Relaxed structures: I4/mmm In(001) on I41/amd Zr9S2(001)

9 cells of In(001) on 1 of Zr9S2(001), with [010] along [100]; the film is strained by −1.4% and −1.4% in the plane and +3.2% along its normal. The learned potential PET-MAD placed the film on the substrate, for up to three pairs of terminations. DFT then relaxed up to 6 Å on each side of the interface, with the rest of the substrate held and the rest of the film rigid, and the same atoms of each slab alone.

The interface (In45S12Zr54), relaxed in r2SCAN+rVV10:
111
Lattice="9.7849 0 0 0 9.7849 0 0 0 38.4" pbc="T T F"
Zr 1.37 4.892 6.957
Zr 8.412 4.894 6.956
S 2.589 2.547 7.145
S 7.192 2.552 7.145
S 2.586 7.24 7.149
S 7.192 7.238 7.149
Zr 0 1.939 7.214
Zr 9.782 7.864 7.217
Zr 2.442 0.005 7.813
Zr 7.339 0.004 7.812
Zr 4.892 1.876 8.423
Zr 4.89 7.911 8.422
Zr 3.485 4.893 8.839
Zr 6.297 4.893 8.841
Zr 0 0 9.701
Zr 1.841 2.487 9.717
Zr 7.944 2.486 9.715
Zr -0.001 4.891 9.664
Zr 1.837 7.299 9.718
Zr 7.945 7.304 9.719
Zr 3.482 0.002 10.702
Zr 6.296 0 10.697
Zr 4.892 3.212 11.091
Zr 4.893 6.575 11.09
Zr 2.151 4.892 11.822
Zr 7.634 4.892 11.822
S 2.662 2.23 12.165
S 7.123 2.23 12.165
S 2.662 7.555 12.165
S 7.123 7.555 12.165
Zr 0 2.742 12.507
Zr 0 7.043 12.507
Zr 1.679 0 13.222
Zr 8.106 0 13.222
Zr 4.892 1.434 13.584
Zr 4.892 8.351 13.584
Zr 4.892 4.892 14.384
Zr 2.446 3.147 14.563
Zr 7.339 3.147 14.563
Zr 2.446 6.638 14.563
Zr 7.339 6.638 14.563
Zr 0 4.892 14.743
Zr -0.001 1.424 15.52
Zr 0 8.38 15.513
Zr 3.204 0.009 15.878
Zr 6.579 0.009 15.877
Zr 4.891 2.697 16.72
Zr 4.892 7.098 16.668
S 2.26 7.579 16.948
S 7.524 7.579 16.947
S 2.26 2.233 16.972
S 7.523 2.233 16.973
Zr 2.82 4.904 17.328
Zr 6.963 4.904 17.328
Zr 9.784 3.408 17.768
Zr -0.001 6.446 17.774
Zr 1.39 0.01 18.267
Zr 8.392 0.01 18.267
Zr 4.89 0.035 19.136
Zr 3.052 2.422 19.421
Zr 6.729 2.423 19.421
Zr 3.115 7.396 19.354
Zr 6.668 7.398 19.353
Zr 4.89 4.922 19.729
Zr 1.503 4.969 20.168
Zr 8.278 4.97 20.166
In 9.782 1.994 20.276
In 9.783 7.869 20.295
In 2.476 9.647 21.269
In 7.308 9.649 21.27
In 4.89 1.972 21.761
In 3.306 6.473 22.245
In 6.467 6.474 22.241
In 2.068 2.766 22.353
In 7.707 2.775 22.351
In 9.783 6.12 22.739
In 1.673 8.519 24.038
In 8.102 8.508 24.041
In 9.771 1.373 24.078
In 4.885 4.486 24.225
In 4.886 7.86 24.505
In 4.875 1.222 24.577
In 1.749 4.538 24.614
In 8.019 4.547 24.613
In 3.248 2.79 26.837
In 6.51 2.79 26.837
In 9.771 2.79 26.837
In 3.248 6.051 26.837
In 6.51 6.051 26.837
In 9.771 6.051 26.837
In 3.248 9.313 26.837
In 6.51 9.313 26.837
In 9.771 9.313 26.837
In 1.617 1.15 29.23
In 4.878 1.15 29.23
In 8.14 1.15 29.23
In 1.617 4.412 29.23
In 4.878 4.412 29.23
In 8.14 4.412 29.23
In 1.617 7.673 29.23
In 4.878 7.673 29.23
In 8.14 7.673 29.23
In 3.248 2.785 31.636
In 6.509 2.785 31.636
In 9.771 2.785 31.636
In 3.248 6.047 31.636
In 6.509 6.047 31.636
In 9.771 6.047 31.636
In 3.248 9.308 31.636
In 6.509 9.308 31.636
In 9.771 9.308 31.636

The strained slab of I4/mmm In(001) alone (In45), relaxed in r2SCAN+rVV10:
45
Lattice="9.7849 0 0 0 9.7849 0 0 0 23.04" pbc="T T F"
In 3.243 2.949 6.469
In 6.505 2.949 6.469
In 9.767 2.949 6.469
In 3.243 6.21 6.469
In 6.505 6.21 6.469
In 9.767 6.21 6.469
In 3.243 9.472 6.469
In 6.505 9.472 6.469
In 9.767 9.472 6.469
In 1.613 1.318 9.022
In 4.875 1.318 9.022
In 8.137 1.318 9.022
In 1.613 4.58 9.022
In 4.875 4.58 9.022
In 8.137 4.58 9.022
In 1.613 7.841 9.022
In 4.875 7.841 9.022
In 8.137 7.841 9.022
In 3.245 2.951 11.519
In 6.507 2.951 11.519
In 9.769 2.951 11.519
In 3.245 6.212 11.519
In 6.507 6.212 11.519
In 9.769 6.212 11.519
In 3.245 9.474 11.519
In 6.507 9.474 11.519
In 9.769 9.474 11.519
In 1.614 1.311 13.912
In 4.876 1.311 13.912
In 8.138 1.311 13.912
In 1.614 4.573 13.912
In 4.876 4.573 13.912
In 8.138 4.573 13.912
In 1.614 7.834 13.912
In 4.876 7.834 13.912
In 8.138 7.834 13.912
In 3.245 2.946 16.318
In 6.507 2.946 16.318
In 9.768 2.946 16.318
In 3.245 6.207 16.318
In 6.507 6.207 16.318
In 9.768 6.207 16.318
In 3.245 9.469 16.318
In 6.507 9.469 16.318
In 9.768 9.469 16.318

The interface (In45S12Zr54), relaxed in r2SCAN+rVV10:
111
Lattice="9.7849 0 0 0 9.7849 0 0 0 38.4" pbc="T T F"
Zr 9.776 3.088 6.594
Zr 9.779 6.695 6.594
Zr 7.304 1.749 7.427
Zr 2.473 1.757 7.428
Zr 2.469 8.022 7.421
Zr 7.299 8.044 7.433
Zr 0.001 -0.001 7.502
Zr 4.894 9.779 8.172
Zr 4.893 3.54 8.486
Zr 1.666 4.892 8.492
Zr 8.109 4.893 8.5
Zr 4.895 6.243 8.488
Zr 0.002 2.308 9.529
Zr 0 7.474 9.527
S 2.657 2.691 9.804
S 7.127 2.691 9.805
S 2.657 7.095 9.803
S 7.128 7.093 9.807
Zr 2.191 9.783 10.087
Zr 7.594 9.782 10.096
Zr 4.891 1.707 10.865
Zr 4.893 8.078 10.869
Zr 3.426 4.892 11.18
Zr 6.357 4.89 11.18
Zr 0 4.892 12.044
Zr 1.746 2.446 12.223
Zr 8.039 2.446 12.223
Zr 1.746 7.339 12.223
Zr 8.039 7.339 12.223
Zr 0 0 12.403
Zr 3.458 0 13.203
Zr 6.327 0 13.203
Zr 4.892 3.214 13.565
Zr 4.892 6.571 13.565
Zr 2.151 4.892 14.279
Zr 7.634 4.892 14.279
S 2.662 2.23 14.622
S 7.123 2.23 14.622
S 2.662 7.555 14.622
S 7.123 7.555 14.622
Zr 0 2.742 14.964
Zr 0 7.043 14.964
Zr 1.669 9.783 15.671
Zr 8.112 9.783 15.669
Zr 4.889 1.407 16.054
Zr 4.893 8.374 16.065
Zr 2.451 3.126 17.023
Zr 7.323 3.155 17.002
Zr 7.325 6.627 17.002
Zr 2.447 6.673 17.047
Zr 4.875 4.906 17.079
Zr 0.017 4.882 17.227
Zr 9.777 1.447 17.947
Zr 9.777 8.336 17.919
Zr 2.964 9.782 18.387
Zr 6.815 9.78 18.398
Zr 4.886 2.453 19.035
Zr 4.893 7.353 19.086
S 2.263 2.349 19.433
S 7.506 2.363 19.387
S 7.519 7.403 19.384
S 2.289 7.439 19.471
Zr 6.746 4.894 19.742
Zr 3.029 4.887 19.75
Zr 0.008 6.373 20.221
Zr 9.767 3.348 20.328
In 0.039 9.737 20.603
In 4.856 0.093 21.009
In 4.854 3.178 21.942
In 4.778 6.368 22.009
In 7.263 8.489 22.238
In 7.809 1.863 22.536
In 1.635 4.99 22.489
In 8.091 5.15 22.502
In 1.257 1.771 22.723
In 0.483 7.851 22.981
In 3.364 9.592 23.546
In 3.144 3.328 24.687
In 6.272 3.64 24.693
In 2.98 6.735 24.688
In 6.342 6.804 24.71
In 6.103 0.346 24.772
In 9.541 3.686 24.841
In 9.446 0.188 24.89
In 1.323 1.893 27.139
In 4.584 1.893 27.139
In 7.846 1.893 27.139
In 1.323 5.155 27.139
In 4.584 5.155 27.139
In 7.846 5.155 27.139
In 1.323 8.416 27.139
In 4.584 8.416 27.139
In 7.846 8.416 27.139
In 2.953 0.254 29.532
In 6.215 0.254 29.532
In 9.476 0.254 29.532
In 2.953 3.515 29.532
In 6.215 3.515 29.532
In 9.476 3.515 29.532
In 2.953 6.777 29.532
In 6.215 6.777 29.532
In 9.476 6.777 29.532
In 1.322 1.889 31.938
In 4.584 1.889 31.938
In 7.846 1.889 31.938
In 1.322 5.15 31.938
In 4.584 5.15 31.938
In 7.846 5.15 31.938
In 1.322 8.412 31.938
In 4.584 8.412 31.938
In 7.846 8.412 31.938
